Relaxed crystal structures

MgCd2TeO6 (P21/c), relaxed in r2SCAN:
{"group": "P2_1/c", "cell": {"a": 5.382, "b": 5.5, "c": 9.459, "beta": 124.89}, "sites": [["Cd", "4e", 0.2601, 0.0444, 0.7473], ["Mg", "2a", 0, 0, 0], ["Te", "2d", 0.5, 0, 0.5], ["O", "4e", 0.1576, 0.0424, 0.2625], ["O", "4e", 0.2628, 0.695, 0.0509], ["O", "4e", 0.3719, 0.2139, 0.0599]]}

PbMgGe2O6 (C2/c), relaxed in r2SCAN:
{"group": "C2/c", "cell": {"a": 10.268, "b": 9.324, "c": 5.551, "beta": 105.89}, "sites": [["Pb", "4e", 0, 0.2931, 0.25], ["Mg", "4e", 0, 0.9078, 0.25], ["Ge", "8f", 0.2823, 0.0948, 0.2129], ["O", "8f", 0.1064, 0.0807, 0.1293], ["O", "8f", 0.3572, 0.2589, 0.303], ["O", "8f", 0.3498, 0.0205, 0.9777]]}

Pb2MgWO6 (Pmn21), relaxed in r2SCAN:
{"group": "Pmn2_1", "cell": {"a": 7.94, "b": 5.729, "c": 5.72}, "sites": [["Pb", "4b", 0.2447, 0.2056, 0], ["Mg", "2a", 0, 0.7431, 0.0295], ["W", "2a", 0, 0.2716, 0.5341], ["O", "2a", 0, 0.0316, 0.8142], ["O", "2a", 0, 0.4768, 0.2899], ["O", "2a", 0, 0.4967, 0.7681], ["O", "2a", 0, 0.993, 0.3287], ["O", "4b", 0.2399, 0.2299, 0.5572]]}

Pb2MgMoO6 (Pmn21), relaxed in r2SCAN:
{"group": "Pmn2_1", "cell": {"a": 7.868, "b": 5.775, "c": 5.751}, "sites": [["Pb", "4b", 0.2429, 0.196, 0], ["Mg", "2a", 0, 0.7408, 0.0296], ["Mo", "2a", 0, 0.2792, 0.5331], ["O", "2a", 0, 0.0271, 0.8211], ["O", "2a", 0, 0.4799, 0.294], ["O", "2a", 0, 0.4915, 0.7715], ["O", "2a", 0, 0.9987, 0.3317], ["O", "4b", 0.2396, 0.2297, 0.5625]]}

Pb2MgUO6 (R3), relaxed in r2SCAN:
{"group": "R3", "cell": {"a": 5.86, "c": 14.305}, "sites": [["Pb", "3a", 0, 0, 0.282], ["Pb", "3a", 0, 0, 0.7864], ["Mg", "3a", 0, 0, 0.0176], ["U", "3a", 0, 0, 0.5154], ["O", "9b", 0.2331, 0.3469, 0.0931], ["O", "9b", 0.7786, 0.6767, 0.925]]}

MgHg2TeO6 (R-3), relaxed in r2SCAN:
{"group": "R-3", "cell": {"a": 5.492, "c": 13.76}, "sites": [["Hg", "6c", 0, 0, 0.2503], ["Mg", "3a", 0, 0, 0], ["Te", "3b", 0, 0, 0.5], ["O", "18f", 0.2696, 0.3515, 0.0858]]}

Bi2MgHfO6 (P21/c), relaxed in r2SCAN:
{"group": "P2_1/c", "cell": {"a": 5.534, "b": 5.847, "c": 9.745, "beta": 124.93}, "sites": [["Bi", "4e", 0.2603, 0.0408, 0.7506], ["Mg", "2a", 0, 0, 0], ["Hf", "2d", 0.5, 0, 0.5], ["O", "4e", 0.1372, 0.0343, 0.2507], ["O", "4e", 0.2393, 0.6879, 0.0527], ["O", "4e", 0.3741, 0.1951, 0.0544]]}
